Relaxed structures from a DFT study of S substituting for Ti at the metastable form of the coincidence interface of C54 TiSi2(001) with N-terminated TiN(111)

They can include metastable forms and reference structures, such as a clean host or a free molecule. Learned potentials proposed many of the starting structures, and made any amorphous part.

A slab (N76SSi80Ti96, net moment 0.8 μB), relaxed in r2SCAN with the first 59 atoms held:
253
Lattice="11.873 4.1324 0 2.3153 12.3972 0 0 0 33.23" pbc="T T F"
Ti 6.681 12.847 12.448
Ti 1.513 0.639 12.522
Ti 5.979 2.877 12.541
Ti 7.616 5.262 12.514
Ti 4.733 5.464 12.549
Ti 12.098 7.407 12.549
Ti 9.21 7.651 12.517
Ti 6.356 7.856 12.505
Ti 3.435 8.077 12.505
Ti 7.928 10.238 12.548
Ti 5.11 10.427 12.481
Ti 3.102 3.053 12.57
Ti 10.534 5.026 12.566
Ti 1.791 5.681 12.616
Ti 10.799 10.035 12.579
Ti 2.23 10.663 12.608
Ti 12.423 12.433 12.615
Ti 9.538 12.677 12.582
Ti 11.206 15.053 12.567
N 4.486 2.087 13.59
N 1.609 2.26 13.645
N 10.602 6.675 13.614
N 7.726 6.929 13.596
N 1.984 7.333 13.628
N 6.113 4.529 13.705
N 6.452 9.472 13.668
N 5.291 12.108 13.702
N 9.004 4.4 13.827
N 9.258 9.31 13.815
N 3.703 9.65 13.781
N 10.833 11.763 13.75
N 7.948 11.984 13.769
N 2.391 12.278 13.806
N 9.711 14.342 13.759
N 12.093 9.033 13.856
N 12.606 14.183 13.867
N 3.217 4.712 14.22
N 4.814 7.095 14.188
Si 4.128 8.533 15.147
Ti 4.155 11.219 15.131
Si 6.618 12.36 15.052
Ti 9.077 11.016 15.167
Si 8.97 5.514 15.3
Ti 6.744 7.011 15.324
Ti 11.276 15.274 15.314
Si 1.839 1.852 15.378
Ti 4.311 2.91 15.352
Si 6.627 4.293 15.409
Si 4.253 5.746 15.351
Ti 11.431 7.12 15.373
Si 9.136 8.355 15.383
Si 6.536 9.832 15.397
Si 11.361 12.067 15.446
Si 13.204 13.62 15.448
Si 9.004 14.188 15.393
Si 11.645 4.557 15.455
Ti 1.834 7.019 15.526
Si 11.561 9.672 15.485
Si 1.997 4.238 15.583
N 4.492 2.131 6.512
N 1.606 2.35 6.52
N 8.991 4.295 6.523
N 6.107 4.516 6.523
N 3.222 4.738 6.53
N 10.604 6.695 6.522
N 7.722 6.906 6.512
N 4.834 7.121 6.518
N 1.954 7.342 6.543
N 12.217 9.093 6.538
N 9.342 9.304 6.518
N 6.455 9.517 6.503
N 3.566 9.732 6.517
N 10.96 11.694 6.539
N 8.079 11.915 6.509
N 5.188 12.133 6.5
N 2.306 12.348 6.519
N 12.568 14.083 6.536
N 9.697 14.304 6.526
Ti 2.987 1.402 7.331
Ti 11.981 5.747 7.349
Ti 9.1 5.964 7.343
Ti 6.218 6.186 7.342
Ti 7.836 8.576 7.332
Ti 4.951 8.792 7.333
Ti 9.45 10.969 7.347
Ti 6.569 11.188 7.318
Ti 3.688 11.401 7.332
Ti 8.185 13.583 7.337
Ti 7.483 3.575 7.351
Ti 4.6 3.794 7.351
Ti 1.721 4.011 7.361
Ti 3.334 6.402 7.363
Ti 10.717 8.356 7.354
Ti 2.071 9.008 7.37
Ti 12.329 10.752 7.383
Ti 11.067 13.358 7.368
Ti 12.682 15.75 7.355
N 1.493 0.676 8.874
N 5.998 2.849 8.875
N 3.106 3.077 8.881
N 10.495 5.024 8.886
N 7.62 5.236 8.879
N 4.72 5.457 8.894
N 1.838 5.677 8.906
N 12.101 7.426 8.886
N 9.222 7.637 8.881
N 6.335 7.842 8.867
N 3.453 8.063 8.886
N 10.834 10.031 8.911
N 7.962 10.245 8.867
N 5.069 10.464 8.857
N 2.19 10.673 8.89
N 12.447 12.419 8.912
N 9.579 12.639 8.891
N 6.693 12.863 8.865
N 11.199 15.027 8.9
Ti 4.495 2.157 10.019
Ti 1.605 2.348 10.042
Ti 9 4.295 10.035
Ti 10.61 6.686 10.038
Ti 7.711 6.893 10.024
Ti 4.83 7.116 10.023
Ti 9.339 9.3 10.03
Ti 6.451 9.513 10.017
Ti 3.571 9.724 10.036
Ti 8.079 11.912 10.008
Ti 5.183 12.124 9.986
Ti 9.697 14.315 10.037
Ti 6.108 4.52 10.07
Ti 3.228 4.74 10.069
Ti 1.955 7.326 10.096
Ti 12.222 9.089 10.064
Ti 10.96 11.697 10.091
Ti 2.311 12.333 10.059
Ti 12.584 14.076 10.069
N 6.578 11.177 11.229
N 2.993 1.411 11.26
N 7.504 3.576 11.299
N 4.599 3.806 11.309
N 1.727 4.014 11.32
N 12.001 5.738 11.29
N 9.12 5.966 11.294
N 6.206 6.178 11.291
N 3.331 6.391 11.328
N 10.718 8.375 11.299
N 7.827 8.576 11.268
N 4.96 8.772 11.256
N 2.069 9.005 11.328
N 9.433 10.984 11.323
N 3.706 11.385 11.295
N 11.063 13.375 11.332
N 8.192 13.595 11.264
N 12.706 15.745 11.328
N 12.322 10.753 11.353
Ti 3.029 9.072 17.393
Ti 7.819 9.081 17.437
Si 7.786 11.814 17.42
Ti 10.17 13.2 17.424
Ti 5.476 13.251 17.384
Si 7.788 3.547 17.532
Ti 5.462 4.994 17.478
Ti 10.215 4.957 17.469
Si 5.432 7.723 17.495
Si 10.208 10.435 17.531
Si 5.459 10.586 17.485
Si 3.008 11.796 17.482
Si 12.574 14.684 17.518
Si 5.506 2.24 17.575
Si 0.787 2.258 17.621
Si 3.118 3.586 17.596
Si 3.152 6.332 17.556
Si 7.91 6.383 17.553
Si 10.188 7.665 17.585
Ti 12.63 9.086 17.641
Si 12.511 11.753 17.687
Si 5.438 3.574 19.647
Si 5.51 6.379 19.626
Si 3.048 7.728 19.617
Si 7.812 7.714 19.639
Ti 5.449 9.122 19.614
Si 3.113 10.481 19.617
Si 7.863 10.497 19.597
Si 10.154 11.825 19.632
Si 5.387 11.855 19.617
Ti 7.801 13.207 19.648
Si 10.217 14.597 19.611
Ti 0.727 0.804 19.686
Si 3.135 2.184 19.653
Si 0.694 3.547 19.723
Si 10.178 3.584 19.66
Ti 7.843 4.95 19.664
Ti 3.105 4.969 19.704
Si 10.247 6.336 19.67
Ti 10.21 9.09 19.692
Si 12.624 10.477 19.742
Ti 12.568 13.251 19.653
Ti 6.677 2.892 21.738
Ti 4.253 7.014 21.743
Si 4.305 1.532 21.83
Ti 1.921 2.885 21.803
Si 4.311 4.243 21.842
Si 9.056 4.271 21.78
Si 6.614 5.616 21.779
Si 11.397 5.66 21.836
Ti 9.027 7.064 21.79
Si 1.921 8.403 21.785
Si 6.683 8.444 21.753
Si 11.387 8.4 21.834
Si 4.231 9.797 21.763
Si 8.99 9.788 21.813
Ti 6.652 11.166 21.755
Ti 11.375 11.159 21.799
Si 4.285 12.574 21.828
Si 9.045 12.562 21.796
Si 11.34 13.9 21.777
Ti 13.748 15.285 21.771
Si 1.886 5.612 21.854
Si 4.461 8.396 23.801
Si 6.66 4.249 23.939
Si 1.816 4.267 23.936
Si 11.381 4.261 23.881
Si 4.323 5.666 23.853
Si 9.036 5.665 23.854
Ti 6.628 6.998 23.892
Si 11.578 9.71 23.878
Si 6.594 12.509 23.862
Si 11.41 12.637 23.872
Si 13.607 13.82 23.872
Si 9.225 13.942 23.911
Si 2.013 1.597 23.964
Ti 11.36 7.019 24.036
Ti 1.939 7.053 23.969
Si 8.796 8.491 23.957
Si 6.646 9.75 23.962
Ti 4.252 11.172 23.965
Ti 9.065 11.178 23.988
Ti 11.401 15.315 23.965
Ti 4.325 2.896 24.092
Si 2.925 5.196 25.723
Si 3.211 9.175 25.653
Si 10.129 9.466 25.717
Si 8.017 13.11 25.746
Si 0.672 0.981 25.775
Si 7.735 5.7 25.888
Ti 10.067 4.767 26.007
Si 9.629 7.252 26.046
Ti 7.144 2.989 26.137
Ti 5.372 5.094 26.06
Si 5.181 7.71 26.068
Si 5.514 10.241 26.065
Ti 5.453 12.986 26.061
S 11.744 14.973 26.497
Si 4.542 2.626 26.732

A slab (N76Si80Ti97, net moment 3 μB), relaxed in r2SCAN with the first 59 atoms held:
253
Lattice="11.873 4.1324 0 2.3153 12.3972 0 0 0 33.23" pbc="T T F"
Ti 6.681 12.847 12.448
Ti 1.513 0.639 12.522
Ti 5.979 2.877 12.541
Ti 7.616 5.262 12.514
Ti 4.733 5.464 12.549
Ti 12.098 7.407 12.549
Ti 9.21 7.651 12.517
Ti 6.356 7.856 12.505
Ti 3.435 8.077 12.505
Ti 7.928 10.238 12.548
Ti 5.11 10.427 12.481
Ti 3.102 3.053 12.57
Ti 10.534 5.026 12.566
Ti 1.791 5.681 12.616
Ti 10.799 10.035 12.579
Ti 2.23 10.663 12.608
Ti 12.423 12.433 12.615
Ti 9.538 12.677 12.582
Ti 11.206 15.053 12.567
N 4.486 2.087 13.59
N 1.609 2.26 13.645
N 10.602 6.675 13.614
N 7.726 6.929 13.596
N 1.984 7.333 13.628
N 6.113 4.529 13.705
N 6.452 9.472 13.668
N 5.291 12.108 13.702
N 9.004 4.4 13.827
N 9.258 9.31 13.815
N 3.703 9.65 13.781
N 10.833 11.763 13.75
N 7.948 11.984 13.769
N 2.391 12.278 13.806
N 9.711 14.342 13.759
N 12.093 9.033 13.856
N 12.606 14.183 13.867
N 3.217 4.712 14.22
N 4.814 7.095 14.188
Si 4.128 8.533 15.147
Ti 4.155 11.219 15.131
Si 6.618 12.36 15.052
Ti 9.077 11.016 15.167
Si 8.97 5.514 15.3
Ti 6.744 7.011 15.324
Ti 11.276 15.274 15.314
Si 1.839 1.852 15.378
Ti 4.311 2.91 15.352
Si 6.627 4.293 15.409
Si 4.253 5.746 15.351
Ti 11.431 7.12 15.373
Si 9.136 8.355 15.383
Si 6.536 9.832 15.397
Si 11.361 12.067 15.446
Si 13.204 13.62 15.448
Si 9.004 14.188 15.393
Si 11.645 4.557 15.455
Ti 1.834 7.019 15.526
Si 11.561 9.672 15.485
Si 1.997 4.238 15.583
N 4.492 2.131 6.512
N 1.606 2.35 6.52
N 8.991 4.295 6.523
N 6.107 4.516 6.523
N 3.222 4.738 6.53
N 10.604 6.695 6.522
N 7.722 6.906 6.512
N 4.834 7.121 6.518
N 1.954 7.342 6.543
N 12.217 9.093 6.538
N 9.342 9.304 6.518
N 6.455 9.517 6.503
N 3.566 9.732 6.517
N 10.96 11.694 6.539
N 8.079 11.915 6.509
N 5.188 12.133 6.5
N 2.306 12.348 6.519
N 12.568 14.083 6.536
N 9.697 14.304 6.526
Ti 2.987 1.402 7.331
Ti 11.981 5.747 7.349
Ti 9.1 5.964 7.343
Ti 6.218 6.186 7.342
Ti 7.836 8.576 7.332
Ti 4.951 8.792 7.333
Ti 9.45 10.969 7.347
Ti 6.569 11.188 7.318
Ti 3.688 11.401 7.332
Ti 8.185 13.583 7.337
Ti 7.483 3.575 7.351
Ti 4.6 3.795 7.351
Ti 1.721 4.011 7.361
Ti 3.334 6.402 7.363
Ti 10.717 8.356 7.354
Ti 2.071 9.008 7.37
Ti 12.329 10.752 7.383
Ti 11.067 13.358 7.368
Ti 12.682 15.75 7.356
N 1.493 0.676 8.874
N 5.998 2.849 8.875
N 3.105 3.077 8.881
N 10.495 5.024 8.886
N 7.62 5.236 8.88
N 4.72 5.457 8.894
N 1.838 5.677 8.906
N 12.101 7.426 8.886
N 9.222 7.636 8.881
N 6.335 7.842 8.867
N 3.453 8.063 8.886
N 10.834 10.031 8.911
N 7.962 10.245 8.868
N 5.069 10.464 8.858
N 2.19 10.673 8.89
N 12.447 12.419 8.912
N 9.579 12.639 8.891
N 6.693 12.863 8.865
N 11.199 15.027 8.9
Ti 4.495 2.157 10.019
Ti 1.605 2.348 10.042
Ti 9 4.295 10.035
Ti 10.61 6.686 10.038
Ti 7.711 6.893 10.024
Ti 4.83 7.116 10.024
Ti 9.339 9.3 10.03
Ti 6.451 9.513 10.017
Ti 3.571 9.724 10.036
Ti 8.079 11.912 10.008
Ti 5.183 12.124 9.986
Ti 9.697 14.315 10.037
Ti 6.108 4.52 10.07
Ti 3.228 4.74 10.069
Ti 1.955 7.326 10.096
Ti 12.222 9.089 10.064
Ti 10.96 11.697 10.091
Ti 2.311 12.333 10.059
Ti 12.584 14.076 10.069
N 6.578 11.177 11.229
N 2.993 1.411 11.26
N 7.504 3.576 11.299
N 4.599 3.806 11.309
N 1.727 4.014 11.32
N 12.001 5.738 11.29
N 9.12 5.966 11.294
N 6.206 6.178 11.291
N 3.331 6.391 11.328
N 10.718 8.375 11.299
N 7.827 8.576 11.268
N 4.96 8.772 11.256
N 2.069 9.005 11.328
N 9.433 10.984 11.323
N 3.706 11.385 11.295
N 11.063 13.375 11.332
N 8.192 13.595 11.264
N 12.706 15.745 11.328
N 12.322 10.753 11.353
Ti 3.027 9.067 17.39
Ti 7.817 9.08 17.438
Si 7.787 11.812 17.422
Ti 10.169 13.198 17.426
Ti 5.478 13.251 17.382
Si 7.787 3.543 17.533
Ti 5.462 4.994 17.479
Ti 10.215 4.961 17.462
Si 5.429 7.72 17.495
Si 10.207 10.432 17.534
Si 5.46 10.584 17.485
Si 3.011 11.795 17.475
Si 12.573 14.683 17.514
Si 5.506 2.241 17.576
Si 0.789 2.263 17.621
Si 3.118 3.587 17.599
Si 3.151 6.331 17.561
Si 7.912 6.386 17.551
Si 10.186 7.668 17.586
Ti 12.63 9.087 17.643
Si 12.509 11.751 17.69
Si 10.164 3.589 19.634
Si 5.506 6.378 19.633
Si 3.042 7.728 19.623
Si 7.806 7.713 19.641
Ti 5.45 9.117 19.614
Si 3.123 10.475 19.595
Si 7.861 10.496 19.602
Si 10.152 11.818 19.633
Si 5.392 11.854 19.617
Ti 7.801 13.206 19.65
Si 10.218 14.593 19.621
Ti 0.727 0.802 19.676
Si 3.138 2.184 19.654
Si 0.692 3.549 19.728
Si 5.435 3.571 19.651
Ti 3.103 4.968 19.711
Ti 7.833 4.956 19.658
Si 10.244 6.336 19.667
Ti 10.206 9.087 19.699
Si 12.62 10.477 19.75
Ti 12.565 13.251 19.656
Ti 6.681 2.888 21.747
Si 9.062 4.281 21.75
Ti 4.245 7.01 21.749
Ti 13.759 15.304 21.708
Si 4.31 1.53 21.836
Ti 1.927 2.886 21.805
Si 4.312 4.24 21.85
Si 6.613 5.617 21.788
Si 11.4 5.661 21.828
Ti 9.022 7.057 21.791
Si 1.905 8.412 21.794
Si 6.671 8.431 21.771
Si 11.381 8.403 21.847
Si 4.237 9.798 21.753
Si 8.98 9.777 21.821
Ti 6.645 11.155 21.763
Ti 11.369 11.156 21.813
Si 9.035 12.547 21.795
Si 4.292 12.583 21.82
Si 11.34 13.873 21.801
Si 1.882 5.615 21.864
Si 11.391 4.228 23.837
Si 4.422 8.396 23.812
Si 13.643 13.982 23.813
Si 6.632 4.247 23.939
Si 1.819 4.264 23.944
Si 4.307 5.669 23.864
Si 9.06 5.673 23.853
Ti 6.612 6.986 23.929
Si 11.59 9.705 23.897
Ti 4.269 11.173 23.948
Si 6.597 12.505 23.867
Si 9.234 13.895 23.896
Ti 11.413 15.329 23.914
Si 2.005 1.593 23.973
Ti 11.378 7.01 24.037
Ti 1.928 7.072 23.979
Si 8.786 8.469 23.958
Si 6.62 9.74 23.977
Ti 9.048 11.157 24.006
Si 11.422 12.528 23.961
Ti 4.322 2.887 24.109
Si 2.912 5.231 25.734
Si 3.146 9.208 25.681
Si 10.144 9.359 25.719
Si 0.676 0.844 25.762
Si 8.045 13.082 25.75
Si 7.752 5.568 25.897
Ti 12.344 13.813 25.946
Ti 10.064 4.624 25.958
Si 9.646 7.117 26.043
Ti 7.228 2.938 26.106
Ti 5.367 5.058 26.057
Si 5.151 7.702 26.075
Si 5.49 10.258 26.084
Ti 5.47 12.985 26.065
Si 4.619 2.599 26.745

A slab (N76SSi80Ti96), relaxed in r2SCAN with the first 59 atoms held:
253
Lattice="11.873 4.1324 0 2.3153 12.3972 0 0 0 33.23" pbc="T T F"
Ti 6.681 12.847 12.448
Ti 1.513 0.639 12.522
Ti 5.979 2.877 12.541
Ti 7.616 5.262 12.514
Ti 4.733 5.464 12.549
Ti 12.098 7.407 12.549
Ti 9.21 7.651 12.517
Ti 6.356 7.856 12.505
Ti 3.435 8.077 12.505
Ti 7.928 10.238 12.548
Ti 5.11 10.427 12.481
Ti 3.102 3.053 12.57
Ti 10.534 5.026 12.566
Ti 1.791 5.681 12.616
Ti 10.799 10.035 12.579
Ti 2.23 10.663 12.608
Ti 12.423 12.433 12.615
Ti 9.538 12.677 12.582
Ti 11.206 15.053 12.567
N 4.486 2.087 13.59
N 1.609 2.26 13.645
N 10.602 6.675 13.614
N 7.726 6.929 13.596
N 1.984 7.333 13.628
N 6.113 4.529 13.705
N 6.452 9.472 13.668
N 5.291 12.108 13.702
N 9.004 4.4 13.827
N 9.258 9.31 13.815
N 3.703 9.65 13.781
N 10.833 11.763 13.75
N 7.948 11.984 13.769
N 2.391 12.278 13.806
N 9.711 14.342 13.759
N 12.093 9.033 13.856
N 12.606 14.183 13.867
N 3.217 4.712 14.22
N 4.814 7.095 14.188
Si 4.128 8.533 15.147
Ti 4.155 11.219 15.131
Si 6.618 12.36 15.052
Ti 9.077 11.016 15.167
Si 8.97 5.514 15.3
Ti 6.744 7.011 15.324
Ti 11.276 15.274 15.314
Si 1.839 1.852 15.378
Ti 4.311 2.91 15.352
Si 6.627 4.293 15.409
Si 4.253 5.746 15.351
Ti 11.431 7.12 15.373
Si 9.136 8.355 15.383
Si 6.536 9.832 15.397
Si 11.361 12.067 15.446
Si 13.204 13.62 15.448
Si 9.004 14.188 15.393
Si 11.645 4.557 15.455
Ti 1.834 7.019 15.526
Si 11.561 9.672 15.485
Si 1.997 4.238 15.583
N 4.492 2.131 6.512
N 1.606 2.35 6.52
N 8.991 4.295 6.523
N 6.107 4.516 6.523
N 3.222 4.738 6.53
N 10.604 6.695 6.522
N 7.722 6.906 6.512
N 4.834 7.121 6.518
N 1.954 7.342 6.543
N 12.217 9.093 6.538
N 9.342 9.304 6.518
N 6.456 9.517 6.503
N 3.566 9.732 6.517
N 10.96 11.694 6.539
N 8.079 11.915 6.509
N 5.188 12.133 6.5
N 2.307 12.348 6.519
N 12.568 14.083 6.536
N 9.697 14.304 6.526
Ti 2.987 1.401 7.331
Ti 11.981 5.747 7.349
Ti 9.1 5.964 7.343
Ti 6.218 6.186 7.342
Ti 7.836 8.576 7.332
Ti 4.951 8.792 7.333
Ti 9.45 10.969 7.347
Ti 6.569 11.188 7.318
Ti 3.688 11.401 7.332
Ti 8.185 13.583 7.337
Ti 7.484 3.576 7.351
Ti 4.6 3.795 7.351
Ti 1.721 4.011 7.361
Ti 3.334 6.402 7.363
Ti 10.717 8.356 7.354
Ti 2.071 9.008 7.37
Ti 12.33 10.752 7.383
Ti 11.067 13.358 7.368
Ti 12.682 15.75 7.355
N 1.493 0.676 8.874
N 5.998 2.849 8.875
N 3.106 3.077 8.881
N 10.495 5.024 8.886
N 7.621 5.236 8.879
N 4.72 5.457 8.894
N 1.838 5.677 8.906
N 12.101 7.426 8.886
N 9.222 7.636 8.881
N 6.335 7.842 8.867
N 3.453 8.063 8.886
N 10.834 10.031 8.911
N 7.962 10.245 8.868
N 5.07 10.464 8.858
N 2.19 10.673 8.89
N 12.447 12.419 8.912
N 9.58 12.639 8.891
N 6.693 12.862 8.865
N 11.199 15.027 8.9
Ti 4.495 2.158 10.02
Ti 1.605 2.348 10.043
Ti 9 4.295 10.035
Ti 10.61 6.686 10.038
Ti 7.711 6.893 10.024
Ti 4.83 7.116 10.023
Ti 9.339 9.3 10.03
Ti 6.451 9.513 10.017
Ti 3.571 9.724 10.036
Ti 8.079 11.912 10.008
Ti 5.183 12.124 9.986
Ti 9.697 14.315 10.037
Ti 6.108 4.52 10.07
Ti 3.228 4.74 10.069
Ti 1.955 7.326 10.096
Ti 12.222 9.089 10.064
Ti 10.96 11.697 10.091
Ti 2.311 12.333 10.059
Ti 12.584 14.076 10.069
N 6.578 11.177 11.228
N 2.993 1.41 11.26
N 7.504 3.576 11.299
N 4.599 3.806 11.309
N 1.727 4.014 11.32
N 12.001 5.738 11.29
N 9.12 5.966 11.294
N 6.207 6.178 11.291
N 3.331 6.391 11.328
N 10.719 8.375 11.299
N 7.827 8.576 11.268
N 4.96 8.772 11.255
N 2.069 9.005 11.328
N 9.432 10.984 11.323
N 3.706 11.385 11.295
N 11.063 13.375 11.332
N 8.193 13.595 11.264
N 12.707 15.745 11.328
N 12.322 10.753 11.353
Ti 3.027 9.075 17.388
Ti 7.818 9.073 17.432
Si 7.786 11.801 17.409
Ti 10.167 13.196 17.43
Ti 5.477 13.251 17.377
Si 7.793 3.544 17.54
Ti 5.463 4.996 17.477
Ti 10.216 4.954 17.474
Si 5.431 7.724 17.493
Si 10.207 10.427 17.533
Si 5.451 10.581 17.478
Si 3.005 11.796 17.48
Si 12.572 14.678 17.528
Si 5.501 2.242 17.562
Si 0.784 2.265 17.625
Si 3.122 3.591 17.59
Si 3.153 6.34 17.551
Si 7.915 6.377 17.553
Si 10.184 7.658 17.587
Ti 12.633 9.087 17.649
Si 12.513 11.762 17.698
Si 3.107 2.194 19.636
Si 5.451 3.575 19.63
Si 5.518 6.38 19.63
Si 3.049 7.731 19.614
Si 7.821 7.708 19.637
Ti 5.45 9.123 19.609
Si 3.104 10.489 19.613
Si 7.862 10.487 19.586
Si 10.163 11.812 19.639
Si 5.378 11.86 19.599
Ti 7.803 13.198 19.613
Si 10.226 14.587 19.626
Ti 0.719 0.799 19.68
Si 0.691 3.544 19.74
Si 10.176 3.58 19.673
Ti 7.846 4.949 19.674
Ti 3.098 4.982 19.681
Si 10.257 6.332 19.676
Ti 10.23 9.081 19.695
Ti 12.563 13.25 19.68
Si 12.623 10.483 19.762
Si 4.266 1.506 21.726
Ti 6.667 2.883 21.741
Si 4.338 4.266 21.742
Ti 4.277 7.05 21.73
Ti 6.627 11.163 21.727
Ti 1.931 2.909 21.834
Si 9.046 4.242 21.799
Si 6.618 5.621 21.815
Ti 9.035 7.048 21.788
Si 1.972 8.42 21.794
Si 6.702 8.436 21.755
Si 4.212 9.81 21.755
Si 8.97 9.784 21.774
Ti 11.367 11.138 21.837
Si 4.274 12.553 21.825
Si 9.046 12.561 21.77
Si 11.309 13.847 21.837
Ti 13.738 15.266 21.785
Si 1.895 5.627 21.852
Si 11.395 5.638 21.858
Si 11.406 8.425 21.886
Si 4.22 5.628 23.786
Si 4.564 8.52 23.819
Si 2.016 1.562 23.91
Ti 4.33 2.883 23.899
Si 11.392 4.227 23.909
Si 8.999 5.638 23.855
Si 8.794 8.486 23.886
Si 6.664 9.763 23.938
Si 6.684 12.597 23.88
Si 13.572 13.801 23.898
Si 8.868 13.964 23.907
Si 6.681 4.189 23.967
Ti 6.607 7.012 23.981
Ti 11.319 7.021 24.046
Ti 2.042 7.067 23.999
Si 11.685 9.716 23.998
Ti 4.305 11.146 24.002
Ti 9.001 11.144 23.951
Si 11.521 12.48 23.972
Ti 11.373 15.243 24.004
Si 1.971 4.299 24.094
Si 3.204 9.249 25.626
Si 10.072 9.448 25.689
Si 9.908 12.867 25.661
Si 0.666 1.172 25.776
Si 4.284 7.169 25.792
Si 7.06 11.261 25.798
Si 7.603 5.577 25.932
Ti 10.09 4.843 25.996
Ti 5.145 4.867 25.964
Si 9.359 7.267 25.958
Si 2.921 3.32 26.145
Ti 5.433 13.118 26.053
Ti 7.427 2.976 26.226
Si 4.994 2.285 26.487
S 12.056 15.05 26.545
